Relaxed structures from a DFT study of an O vacancy near the interface of amorphous Al2O3 on amorphous InGaZn4O7

They can include metastable forms and reference structures, such as a clean host or a free molecule. Learned potentials proposed many of the starting structures, and made any amorphous part.

A periodic cell (Al104Ga22In22O309Zn88, charge +1, net moment 1 μB), relaxed in HSE06:
545
Lattice="11 11 0 -11 11 0 0 0 25.5228" pbc="T T T"
Zn 3.568 4.395 0.035
Al -7.381 12.355 0.028
Al 3.627 12.357 0.038
Zn 3.585 15.407 0.041
Zn 0.56 1.352 0.177
O -2.437 7.778 0.155
Zn 0.563 12.354 0.18
O -5.486 14.885 0.155
O 5.538 14.92 0.163
O -2.427 18.77 0.162
Al -0.318 4.598 0.32
Zn 2.242 6.971 0.347
Zn -5.906 8.649 0.335
Al -0.299 15.603 0.331
Zn -0.482 7.925 0.427
Zn 5.097 8.643 0.361
Zn 2.249 17.989 0.356
Zn -0.472 18.927 0.404
O -4.006 9.737 0.548
Ga -4.361 11.508 0.482
Ga 6.652 11.505 0.493
O 7.014 9.737 0.558
In -3.434 5.833 0.654
In -3.417 16.836 0.657
O 3.207 8.846 0.765
O -7.792 8.854 0.756
O 3.001 5.621 1.42
O -4.993 7.214 1.394
O 6.017 7.213 1.409
Zn -2.379 13.301 1.398
Zn 8.625 13.297 1.407
O 3.004 16.628 1.421
O -7.034 12.865 1.687
O 3.975 12.871 1.693
O -0.558 1.561 1.82
O -0.563 12.566 1.817
O -3.22 14.984 2.05
O -3.217 3.977 2.059
O -0.123 4.486 2.102
O 0.875 7.611 2.093
In -3.254 8.457 2.089
In 7.755 8.461 2.099
O -4.128 12.363 2.091
O 6.877 12.361 2.101
O -0.12 15.493 2.113
O 0.878 18.618 2.087
In -5.268 14.203 2.248
In 5.737 14.203 2.263
Zn -6.527 6.532 2.374
Zn 4.47 6.533 2.369
O -2.359 6.586 2.534
O -2.345 17.591 2.541
Zn 1.368 5.708 2.566
Zn -8.618 8.909 2.599
Zn 2.383 8.901 2.602
Zn 1.375 16.715 2.57
Zn -0.294 10.903 2.769
Zn 10.715 10.907 2.791
O -1.458 9.355 2.932
O -1.457 20.364 2.944
O 1.685 10.69 3.037
Ga -7.936 11.969 3.041
Ga 3.069 11.973 3.044
Zn 0.34 2.806 3.148
O -9.314 10.689 3.051
Zn 0.34 13.806 3.148
O -6.112 15.884 3.294
O 4.881 15.881 3.303
Zn -0.494 7.705 3.54
Zn -0.498 18.703 3.532
In -2.056 4.832 3.63
O -7.199 7.92 3.619
O 3.804 7.916 3.623
O -4.037 9.58 3.621
O 6.963 9.582 3.629
In -2.055 15.831 3.63
O 2.184 2.451 3.795
O -6.597 11.022 3.847
Zn -4.69 11.647 3.844
O 2.185 13.452 3.792
O 4.401 11.023 3.853
Zn 6.31 11.646 3.856
O 1.969 5.462 4.442
Zn -5.699 8.937 4.436
Zn 5.305 8.931 4.447
O 5.559 13.548 4.359
O -5.452 13.55 4.35
O 1.968 16.47 4.445
In 3.461 3.862 4.607
Ga -2.355 10 4.581
Ga 8.644 10.003 4.59
In 3.446 14.865 4.63
O -0.78 3.409 4.68
O -0.784 14.404 4.679
Zn -5.232 5.711 4.833
O -0.722 11.153 4.766
O 10.279 11.159 4.785
Zn -5.235 16.72 4.829
O 0.938 8.39 4.874
O 0.932 19.388 4.868
O -1.025 6.316 5.011
O -1.031 17.311 5.013
Zn 2.623 7.311 5.084
Zn -9.957 10.335 5.148
Zn 1.055 10.344 5.099
Zn 2.617 18.321 5.081
O -3.406 5.02 5.283
O -3.327 11.414 5.344
O -3.413 16.019 5.276
O 7.672 11.411 5.362
O -4.65 7.366 5.558
O 6.35 7.367 5.566
In 0.396 4.834 5.732
Zn -6.751 11.453 5.734
Zn 4.247 11.451 5.743
In 0.393 15.833 5.732
O -2.069 8.626 5.777
O -2.072 19.625 5.779
Ga -2.871 6.86 5.904
Zn -1.583 12.526 5.927
Zn 9.406 12.524 5.943
Ga -2.872 17.861 5.904
O 4.638 4.643 6.076
O 4.644 15.641 6.086
O -5.909 9.733 6.198
O 5.09 9.73 6.204
O -8.602 11.211 6.235
O 2.388 11.191 6.219
In -4.554 14.223 6.173
In 6.443 14.216 6.187
In -0.247 7.942 6.593
In -0.251 18.941 6.589
O 1.793 3.574 6.696
O 1.8 14.569 6.67
O 3.246 7.706 6.865
Zn -4.366 10.798 6.898
Zn 6.63 10.795 6.921
O 3.238 18.729 6.862
Zn 1.489 1.661 7.014
O 5.366 12.447 7.027
O -5.632 12.452 7.022
Zn 1.506 12.646 7.032
O 8.18 13.448 7.15
O -2.817 13.45 7.128
Zn -5.696 8.111 7.217
Zn 5.316 8.124 7.243
O 0.56 6.147 7.427
O 0.56 17.159 7.416
Zn -8.259 9.577 7.492
Zn 2.75 9.569 7.469
O -0.309 1.461 7.614
O 0.755 9.377 7.61
O -0.309 12.437 7.598
O 0.734 20.431 7.553
O -2.269 6.901 7.729
O -2.274 17.901 7.729
Zn 4.676 5.119 7.963
Zn 4.679 16.113 7.979
O -4.757 15.035 8.187
O 6.25 15.039 8.197
Zn 2.309 6.797 8.264
Zn 2.315 17.786 8.255
Ga 1.957 3.833 8.539
O 5.596 6.749 8.55
O -5.405 6.76 8.545
O 6.77 9.65 8.471
O -4.23 9.665 8.452
Zn -1.304 13.846 8.531
Ga 1.969 14.819 8.524
Zn -1.318 2.852 8.553
Zn -6.782 12.179 8.563
Zn 4.233 12.16 8.585
Zn 0.041 10.811 8.66
Zn 0.017 21.82 8.66
Zn -3.696 5.627 8.838
Zn -4.023 13.352 8.783
Zn 6.978 13.356 8.809
Zn -3.695 16.627 8.821
O 3.839 10.276 8.938
O 2.554 13.104 8.896
Zn -0.752 5.712 8.958
O -7.174 10.307 8.962
O -8.426 13.14 8.958
Zn -0.754 16.717 8.95
O 3.122 5.099 9.141
In -2.677 8.51 9.116
In 8.337 8.508 9.137
O 3.107 16.11 9.117
O -2.218 15.462 9.327
O -2.216 4.467 9.353
O 0.385 14.995 9.404
O 0.394 3.99 9.451
O -1.499 10.107 9.715
O 9.491 10.126 9.731
O 2.417 7.68 9.923
O -5.354 12.414 9.938
O 5.677 12.391 9.945
O 2.386 18.726 9.887
Zn -5.304 10.234 10.072
Zn 5.719 10.237 10.119
O -2.459 13.028 10.05
O 8.548 13.034 10.088
O -0.521 7.083 10.3
O 1.185 10.944 10.269
O -9.831 10.956 10.262
O -0.539 18.121 10.266
O -3.464 7.106 10.416
Zn -5.483 7.295 10.404
Zn 5.539 7.274 10.412
O -3.455 18.091 10.42
In -8.164 9.616 10.73
In 2.863 9.592 10.707
Ga -2.436 11.368 10.817
Ga 8.564 11.377 10.868
In -8.901 12.688 10.985
In 2.159 12.668 10.982
Ga -2.582 3.662 11.114
Ga 1.108 7.241 11.099
Ga -2.574 14.67 11.079
Ga 1.097 18.248 11.071
Zn 3.476 5.114 11.209
Zn 3.462 16.088 11.241
O 4.782 8.832 11.275
O -6.246 8.866 11.275
Zn 0.408 4.391 11.399
Zn -0.206 9.967 11.403
O -3.857 10.431 11.375
O 7.168 10.41 11.429
Ga -5.59 13.468 11.393
Ga 5.398 13.452 11.41
O -4.392 14.88 11.374
O 6.603 14.873 11.375
Zn 0.402 15.368 11.367
Zn -0.228 20.96 11.407
O 3.7 14.164 11.501
Zn -2.01 6.936 11.72
O -7.268 14.194 11.699
Zn -2.001 17.952 11.726
O 3.488 11.294 11.846
O -1.402 15.923 11.822
O -1.4 4.903 11.854
O -6.061 6.143 11.935
O 4.955 6.12 11.961
O -7.647 11.342 11.964
O 1.687 16.74 12.049
O 1.72 5.738 12.085
O 1.195 8.799 12.061
O 0.737 13.632 12.147
O 1.193 19.803 12.05
O 0.785 2.677 12.231
O -1.218 11.409 12.173
O 9.832 11.457 12.179
O -1.602 19.66 12.645
O -1.615 8.629 12.662
Zn -4.547 5.29 12.775
O -2.526 13.625 12.834
Zn -4.506 16.297 12.784
O -2.532 2.619 12.908
Zn -6.303 7.823 12.99
Zn 4.732 7.82 13.002
Zn -3.27 9.565 12.986
Zn 7.73 9.546 13.058
Ga -0.799 12.959 13.121
Ga -0.787 1.988 13.167
O -5.43 12.647 13.165
O 5.627 12.629 13.154
Al 4.131 11.501 13.446
Al -6.862 11.473 13.486
O -3.002 6.2 13.614
O -2.989 17.208 13.619
Zn 0.005 8.56 13.691
Zn 0.016 19.575 13.688
Zn -1.341 5.245 13.795
Zn -1.33 16.235 13.771
O 3.004 7.485 13.898
Zn -6.673 14.351 13.899
O 2.967 18.472 13.885
Al 1.983 6.033 14.03
Al 1.937 17.023 14.032
O -4.643 8.293 14.113
Ga -3.858 13.414 14.065
Ga 7.109 13.44 14.119
Zn 4.303 14.231 14.112
Zn 1.608 2.649 14.232
O 0.203 6.641 14.216
O 6.331 8.23 14.184
Zn 1.584 13.647 14.151
O 2.722 15.405 14.228
O 0.159 17.666 14.191
O 2.716 4.358 14.263
O -6.771 9.879 14.313
O 3.205 12.62 14.333
O 6.174 15.079 14.348
O 0.3 1.201 14.396
O -0.491 3.686 14.421
O 4.226 9.936 14.357
O 0.213 12.195 14.4
O -0.438 14.695 14.374
O -4.805 15.032 14.36
O -3.846 10.665 14.545
O 7.169 10.583 14.635
O -7.653 12.469 14.702
O 1.227 9.579 14.866
O 1.239 20.602 14.873
Al -3.407 7.282 14.963
Al -8.167 8.844 14.954
Al 2.847 8.875 14.957
Al -3.417 18.221 15.025
Al -5.189 9.699 15.224
Al 5.776 9.686 15.291
Al -10.67 10.962 15.565
Al 0.363 10.971 15.561
O -3.014 12.896 15.626
O -1.915 7.768 15.831
O 7.784 12.876 15.77
O -1.313 10.382 15.938
O 9.666 10.38 15.9
Al -2.875 11.171 15.881
O 1.669 16.919 15.946
O -1.926 18.773 15.861
O 1.787 5.965 15.957
Al 0.157 6.714 16.042
Al 8.088 11.163 15.983
O 4.302 16.703 16.009
Al 0.042 17.703 16.026
Al -0.257 3.797 16.131
O 4.375 5.667 16.051
Al -0.203 14.8 16.09
Al 2.92 15.453 16.146
Al -5.143 15.627 16.119
Al 5.865 15.793 16.061
Al 2.954 4.435 16.178
O -4.238 6.423 16.234
O -6.453 14.221 16.163
O 4.596 14.25 16.176
O 1.465 3.23 16.281
Al -6.848 12.521 16.344
O 1.51 14.225 16.258
O -4.027 17.149 16.295
O -5.788 11.111 16.457
O -1.027 16.366 16.53
O -0.911 5.421 16.6
O -7.827 8.355 16.599
O 3.172 8.369 16.604
O 5.324 11.119 16.583
O 6.37 8.819 16.736
O -4.451 9.017 16.705
O -3.61 4.184 16.963
Al -1.284 8.94 16.96
Al -1.277 19.96 16.973
O 0.316 8.174 17.095
O -10.283 11.519 17.111
O 0.88 11.508 17.073
Al 4.834 12.768 17.107
O 0.314 19.167 17.069
O -1.048 13.833 17.234
O -3.738 14.894 17.165
O -1.155 2.885 17.266
Al 3.524 6.491 17.438
Al -2.807 13.372 17.44
Al 3.538 17.503 17.436
Al -2.469 5.391 17.549
Al 1.602 12.974 17.528
Al 7.945 13.554 17.517
Al -2.619 16.306 17.497
Al 1.435 1.979 17.573
O -3.319 11.318 17.643
O 7.731 10.988 17.728
Al -4.569 7.537 17.788
O -7.872 12.47 17.778
Al 1.901 19.627 17.848
O 3.032 4.743 17.945
Al 6.414 7.462 17.905
Al 1.912 8.641 17.85
Al -4.94 10.395 17.929
O 3.277 12.517 17.932
O 3.066 15.751 17.928
Al 6.081 10.238 18.005
O 6.162 13.346 18.197
O -5.956 6.613 18.438
O 5.016 6.551 18.475
O -3.221 6.651 18.554
O 2.419 7.192 18.644
O -1.595 9.479 18.637
O -3.247 17.568 18.611
O 2.424 18.183 18.635
O -1.527 20.433 18.665
O -8.736 10.046 18.8
O 2.234 10.03 18.844
O 1.117 13.945 18.923
O 1.041 2.956 18.961
O -5.106 8.939 19.01
Al -0.853 3.097 19.134
O -1.865 4.601 19.1
O 5.971 8.826 19.115
O -2.138 12.924 19.106
O 8.755 12.909 19.087
Al -0.759 14.127 19.113
O -1.827 15.581 19.057
Al 8.938 11.147 19.234
O -5.87 11.329 19.248
Al -7.657 11.412 19.188
O 5.094 11.142 19.334
Al -1.996 11.184 19.288
Al 3.335 11.343 19.253
Al 2.491 4.191 19.502
Al 2.509 15.183 19.472
Al -5.27 14.116 19.677
Al 5.736 14.114 19.711
O -4.557 4.719 20.039
Al -1.024 8.541 20.035
O 1.119 5.305 20.079
Al 5.188 5.933 20.127
Al -5.808 5.964 20.074
O 0.704 8.429 20.111
O -7.102 14.08 20.089
O 3.941 14.122 20.093
O -4.554 15.707 20.113
O 1.148 16.288 20.075
O 0.743 19.435 20.094
Al -0.986 19.509 20.055
Al -2.838 5.661 20.152
O 10.676 11.276 20.238
Al -2.791 16.608 20.151
Al 2.01 6.96 20.343
O -0.316 11.255 20.262
Al 2.039 17.955 20.336
O -1.68 7.029 20.447
Al 1.195 10.14 20.427
Al -9.801 10.167 20.378
Al -5.981 8.683 20.537
O -3.244 10.847 20.529
O -1.649 17.999 20.462
Al 5.017 8.658 20.598
O 7.752 10.812 20.551
O 3.581 16.597 20.636
O 3.558 5.575 20.652
O -8.542 11.449 20.738
Al -4.891 11.409 20.827
O 2.444 11.43 20.786
Al 6.108 11.364 20.879
O -0.438 14.045 20.947
O -0.51 3.051 20.964
O -7.693 8.347 20.968
O 3.287 8.352 20.987
O 5.9 13.091 21.139
O -5.134 7.214 21.151
O 5.828 7.181 21.216
O -5.1 13.119 21.155
Al 0.546 4.377 21.432
Al 0.597 15.372 21.442
O -1.495 9.216 21.618
O -5.729 10.053 21.593
O -1.471 20.198 21.631
Al -0.259 1.437 21.658
O 5.282 10.008 21.665
Al -0.241 12.441 21.673
Al -6.741 13.651 21.835
Al 4.249 13.653 21.841
O 2.161 3.783 22.046
O -2.638 5.581 22.011
O -2.603 16.551 22.022
O 1.823 6.656 22.143
O 2.213 14.763 22.051
O 1.838 17.645 22.132
Al -1.97 7.327 22.173
Al -2.602 10.507 22.212
Al 8.41 10.494 22.216
Al -1.966 18.3 22.183
O -10.043 10.088 22.314
O 0.947 10.085 22.35
Al 3.268 5.346 22.52
Al -8.649 11.335 22.536
O -1.765 12.147 22.505
O 9.236 12.131 22.514
Al 3.299 16.347 22.506
Al 2.354 11.333 22.578
Al -8.017 8.082 22.735
Al 2.967 8.078 22.756
O -7.051 12.168 22.754
O 3.958 12.166 22.765
O -6.303 15.095 22.822
O 4.723 15.096 22.812
O 1.069 1.623 22.91
O 1.074 12.626 22.938
O -0.237 4.854 22.958
O 7.638 7.934 23.004
O -3.365 7.963 22.989
O -4.162 11.339 22.964
O 6.837 11.341 22.972
O -0.196 15.821 22.971
O -6.775 6.842 23.134
Al -5.018 7.242 23.059
Al 5.97 7.229 23.093
O 4.199 6.838 23.176
Al -2.061 4.617 23.333
O -0.568 7.525 23.257
Al -5.939 10.595 23.347
Al -2.033 15.593 23.345
O -0.552 18.505 23.257
Al -0.375 20.321 23.337
Al -0.382 9.333 23.37
Al 5.066 10.581 23.384
O -3.439 14.396 23.401
O 7.559 14.396 23.387
O -7.745 9.866 23.458
O 3.251 9.863 23.487
Al -3.102 12.675 23.532
Al 7.903 12.675 23.534
Al 0.802 6.374 23.649
Al 0.83 17.37 23.649
Al 1.641 3.272 23.764
Al 1.662 14.283 23.778
O -2.035 9.969 23.875
O 8.969 9.953 23.875
O -5.252 8.896 24.046
Al -4.96 15.227 23.995
Al 6.049 15.238 23.992
O 2.265 5.103 24.091
O 5.758 8.881 24.078
O 2.295 16.107 24.084
O -4.453 5.9 24.186
O 1.924 7.887 24.218
O -4.465 16.887 24.214
O 1.952 18.88 24.205
Al -3.297 8.908 24.536
Al 7.71 8.896 24.541
O -8 13.743 24.764
O 3.029 13.75 24.768
Al -8.873 9.588 24.983
Al 2.12 9.587 25.006
O 0.307 20.553 25.046
O 0.374 3.173 25.072
O -1.933 4.761 25.115
O 0.296 9.564 25.079
O -5.951 11.432 25.053
O 5.054 11.423 25.075
O 0.407 14.181 25.096
O -1.912 15.755 25.122
O -2.984 12.477 25.254
O 8.015 12.485 25.257
O 0.334 6.171 25.414
O 0.355 17.171 25.414
O -8.823 11.327 25.51
O 2.183 11.332 25.513
